Relaxed surfaces of RbTa16Si4Te16 (P4/m)

Miller indices refer to the conventional cell with roughly a = 14.7 Å, c = 4.8 Å. A slab's termination, or an adsorbate's site, needn't be the most stable one. Unless it was free, the lattice is the bulk crystal's, which may come from another functional.

A (121) slab (5 Rb, 20 Si, 80 Ta and 80 Te atoms), relaxed in r2SCAN+rVV10 with the first 56 atoms held:
185
Lattice="15.4569 0 0 2.9878 17.2992 0 0 0 38.0182" pbc="T T F"
Te 14.814 3.922 16.124
Ta 7.152 13.447 16.13
Te 15.824 7.625 16.41
Te 11.075 10.628 16.371
Te 2.771 10.774 16.502
Ta 13.217 8.779 16.696
Ta 9.402 5.797 17.043
Ta 2.33 0.541 17.081
Ta 12.126 4.074 17.065
Si 11.837 6.632 17.075
Si 5.602 15.281 17.074
Ta 8.035 16.121 17.104
Ta 4.233 13.13 17.451
Te 14.663 11.128 17.656
Te 17.107 14.283 17.729
Te 6.364 11.254 17.797
Te 15.108 0.686 18.023
Rb 4.482 7.235 18.044
Ta 10.284 8.457 18.026
Ta 14.136 6.013 18.062
Te 9.313 13.784 18.065
Te 2.6 3.216 18.291
Te 7.313 0.187 18.359
Te 9.757 3.342 18.432
Ta 4.73 1.34 18.637
Si 12.584 7.838 19.014
Ta 15.019 8.672 19.045
Ta 12.294 10.395 19.023
Ta 6.633 13.929 19.007
Ta 3.916 15.648 18.984
Si 6.349 16.487 19.014
Ta 11.203 5.69 19.392
Te 6.193 3.695 19.586
Te 13.345 3.841 19.717
Te 8.597 6.845 19.678
Ta 1.812 1.023 19.958
Te 16.308 6.333 20.003
Te 9.606 10.548 19.964
Ta 8.646 15.858 20.009
Te 12.569 13.04 20.25
Te 1.861 10.037 20.288
Te 4.265 13.186 20.381
Ta 14.711 11.191 20.575
Ta 13.62 6.486 20.944
Ta 10.895 8.209 20.922
Si 4.108 0.394 20.953
Ta 6.541 1.233 20.982
Ta 3.824 2.952 20.96
Si 13.331 9.044 20.953
Ta 5.727 15.541 21.33
Te 16.157 13.539 21.534
Te 3.144 16.694 21.608
Te 7.858 13.665 21.675
Te 1.145 3.097 21.902
Rb 5.976 9.646 21.923
Ta 11.778 10.869 21.905
Te 4.662 13.721 7.982
Te 7.987 5.359 8.347
Te 12.455 2.544 8.413
Ta 10.305 4.113 9.111
Si 2.642 10.391 9.282
Ta 5.004 11.326 9.387
Ta 2.366 12.911 9.368
Te 11.725 6.352 9.89
Te 6.347 9.034 10.269
Te 15.169 13.028 10.26
Ta 11.25 1.254 10.512
Ta 7.319 3.779 10.47
Te 7.278 12.667 10.532
Te 17.938 15.578 10.485
Rb 1.031 1.606 10.618
Ta 4.7 13.809 10.861
Si 9.514 2.887 11.092
Ta 3.73 9.17 11.228
Ta 16.502 10.779 11.236
Ta 11.992 3.838 11.318
Ta 9.321 5.545 11.299
Si 3.4 11.669 11.311
Te 5.684 1.844 11.538
Te 13.125 16.278 11.533
Te 6.187 16.171 11.809
Ta 8.255 0.929 11.903
Te 6.574 5.768 12.226
Ta 5.697 11.047 12.232
Ta 17.256 13.443 12.204
Te 13.332 1.472 12.318
Te 14.344 5.189 12.514
Te 9.581 8.223 12.49
Te 16.868 8.333 12.564
Ta 11.716 6.345 12.817
Ta 10.606 1.699 13.201
Ta 7.935 3.398 13.175
Si 10.329 4.207 13.186
Si 4.112 12.854 13.197
Ta 6.526 13.711 13.209
Ta 3.802 15.395 13.19
Ta 2.777 10.672 13.569
Te 13.173 8.707 13.758
Te 15.632 11.758 13.795
Te 4.923 8.838 13.851
Ta 8.793 6.037 14.14
Ta 12.622 3.599 14.178
Te 7.845 11.398 14.186
Te 16.576 15.54 14.153
Te 1.077 0.792 14.4
Te 8.799 15.084 14.457
Rb 2.666 4.403 14.603
Te 8.246 0.918 14.655
Ta 6.211 16.226 14.756
Si 11.088 5.426 15.135
Ta 10.803 7.984 15.144
Ta 5.152 11.514 15.115
Ta 2.424 13.21 15.093
Si 4.852 14.07 15.134
Ta 13.524 6.262 15.165
Ta 9.701 3.29 15.508
Te 4.696 1.281 15.691
Te 7.081 4.449 15.806
Te 11.843 1.422 15.86
Te 8.11 8.138 16.086
Ta 3.302 15.901 16.078
Ta 15.636 8.428 21.939
Te 10.81 16.201 21.949
Te 4.072 5.654 22.143
Te 8.821 2.613 22.212
Te 11.256 5.756 22.322
Ta 6.214 3.763 22.506
Ta 2.426 0.763 22.859
Si 4.855 1.61 22.887
Si 14.084 10.249 22.894
Ta 16.519 11.097 22.934
Ta 13.793 12.805 22.919
Ta 8.13 16.358 22.895
Te 7.659 6.149 23.325
Ta 12.712 8.099 23.273
Te 14.859 6.257 23.596
Te 10.102 9.25 23.593
Ta 3.318 3.449 23.822
Te 11.11 12.95 23.837
Ta 7.15 1.01 23.889
Te 2.383 8.761 23.87
Te 3.345 12.535 24.225
Te 14.051 15.462 24.207
Te 5.759 15.619 24.29
Ta 16.189 13.623 24.458
Si 5.623 2.846 24.81
Ta 8.002 3.679 24.819
Ta 5.307 5.354 24.808
Ta 15.146 8.91 24.827
Ta 12.413 10.612 24.821
Si 14.835 11.453 24.832
Ta 4.257 0.695 25.209
Te 1.65 1.822 25.484
Rb 7.876 12.758 25.537
Te 17.562 15.942 25.468
Te 9.384 16.14 25.589
Te 9.364 1.31 25.784
Te 2.57 5.525 25.824
Ta 17.154 10.863 25.821
Ta 13.264 13.265 25.814
Ta 7.669 6.143 26.08
Te 12.777 8.147 26.196
Te 5.728 8.046 26.418
Te 10.232 5.284 26.465
Ta 3.946 3.186 26.647
Ta 6.627 1.546 26.726
Si 15.555 12.628 26.721
Ta 2.457 13.514 26.804
Ta 15.248 15.133 26.809
Si 6.421 4.175 26.881
Ta 14.233 10.493 27.158
Ta 8.642 3.318 27.509
Te 16.431 8.725 27.522
Te 11.657 11.648 27.509
Ta 4.699 5.768 27.581
Te 3.805 11.255 27.765
Te 12.628 15.294 27.768
Te 4.212 0.818 28.206
Ta 16.596 11.367 28.646
Ta 13.955 12.99 28.644
Si 16.325 13.894 28.753
Ta 5.638 3.096 28.933
Te 7.941 1.788 29.648
Te 14.293 10.585 30.031
Te 4.092 4.992 30.105

A (211) slab (3 Rb, 12 Si, 48 Ta and 48 Te atoms), relaxed in r2SCAN+rVV10 with the first 56 atoms held:
111
Lattice="15.4569 0 0 -2.9878 17.2992 0 0 0 30.2225" pbc="T T F"
Te 7.638 1.945 12.257
Ta 4.561 9.384 12.4
Te -0.156 1.423 12.556
Te 4.381 4.233 12.556
Te 12.686 4.286 12.745
Ta 10.317 2.725 12.804
Ta -0.173 10.203 13.044
Ta 7.739 15.197 12.986
Si 11.349 0.394 13.162
Si 2.126 9.044 13.162
Ta 2.76 11.538 13.343
Ta 10.657 16.523 13.286
Ta 3.163 6.715 13.521
Te 0.794 5.164 13.573
Te 9.093 5.235 13.748
Te 13.596 8.008 13.759
Ta 8.915 0.049 13.928
Te 5.851 7.491 14.074
Rb 9.481 9.646 14.132
Te 13.112 11.802 14.19
Ta 13.035 1.945 14.336
Te 5.366 11.285 14.505
Te 9.87 14.058 14.515
Ta 0.343 12.578 14.743
Te 2.712 14.128 14.691
Ta 0.746 7.754 14.92
Ta 8.305 2.77 14.978
Si 10.602 1.6 15.102
Si 1.379 10.249 15.101
Ta 3.679 9.089 15.22
Ta 11.224 4.095 15.278
Te 6.277 15.006 15.518
Ta 8.645 16.568 15.46
Te 6.65 0.571 15.707
Te -0.876 15.059 15.707
Ta -1.056 9.908 15.864
Te 14.312 0.049 16.006
Te 6.144 4.356 16.136
Ta 3.068 11.796 16.278
Te 13.807 3.834 16.435
Te 2.888 6.645 16.435
Te 11.192 6.698 16.624
Ta 8.823 5.137 16.682
Ta 9.233 0.31 16.865
Ta -1.667 12.615 16.922
Si 9.855 2.805 17.041
Si 0.632 11.455 17.041
Ta 12.151 1.635 17.165
Ta 1.266 13.95 17.222
Ta 1.669 9.126 17.4
Te -0.7 7.576 17.451
Te 7.599 7.647 17.627
Te 12.102 10.42 17.637
Ta 7.422 2.46 17.806
Te 4.357 9.902 17.952
Rb 7.987 12.058 18.01
Te 2.599 9.394 7.385
Te 6.214 16.802 8.413
Te 14.165 1.807 8.898
Ta 11.832 0.256 8.999
Ta 1.3 7.954 9.282
Si 9.889 15.251 9.275
Te 0.104 5.487 9.53
Ta 4.186 9.265 9.587
Te 10.598 2.749 9.814
Rb 12.085 6.476 10.109
Ta 7.49 14.971 10.098
Te 6.753 8.533 10.238
Te -0.859 9.453 10.228
Ta 11.467 16.839 10.497
Te 4.21 11.766 10.746
Ta 1.852 10.158 10.93
Ta 9.799 0.34 11.096
Si 2.966 7.742 11.071
Ta 2.213 5.404 11.277
Si 9.09 16.518 11.282
Ta 12.721 1.681 11.386
Ta 5.147 6.73 11.568
Te 7.85 12.631 11.633
Ta 10.138 14.244 11.601
Te 0.618 12.655 11.808
Te 5.195 15.413 11.782
Ta 0.496 7.524 11.971
Te 12.779 14.982 12.116
Te 11.656 14.163 18.101
Ta 11.487 4.329 18.221
Te 3.816 13.732 18.428
Te 8.375 16.475 18.407
Ta 6.846 5.134 18.632
Ta -1.134 14.903 18.598
Te 1.161 16.483 18.588
Ta -0.753 10.164 18.803
Ta 9.774 6.441 18.938
Si -0.096 12.626 18.921
Si 9.028 4.096 19.116
Ta 2.18 11.51 19.11
Ta 10.136 1.687 19.265
Te 7.782 0.103 19.505
Ta 12.989 12.305 19.716
Te 12.808 2.4 19.989
Te 5.293 3.358 20.017
Ta 1.508 14.158 20.124
Te 1.36 9.107 20.367
Ta 7.838 2.605 20.66
Te 11.874 6.352 20.668
Ta 10.682 3.906 20.933
Si -0.893 13.891 20.932
Ta 0.153 11.585 21.204
Te 13.27 10.034 21.295
Te 2.786 12.321 21.804
Te 9.31 2.686 22.931
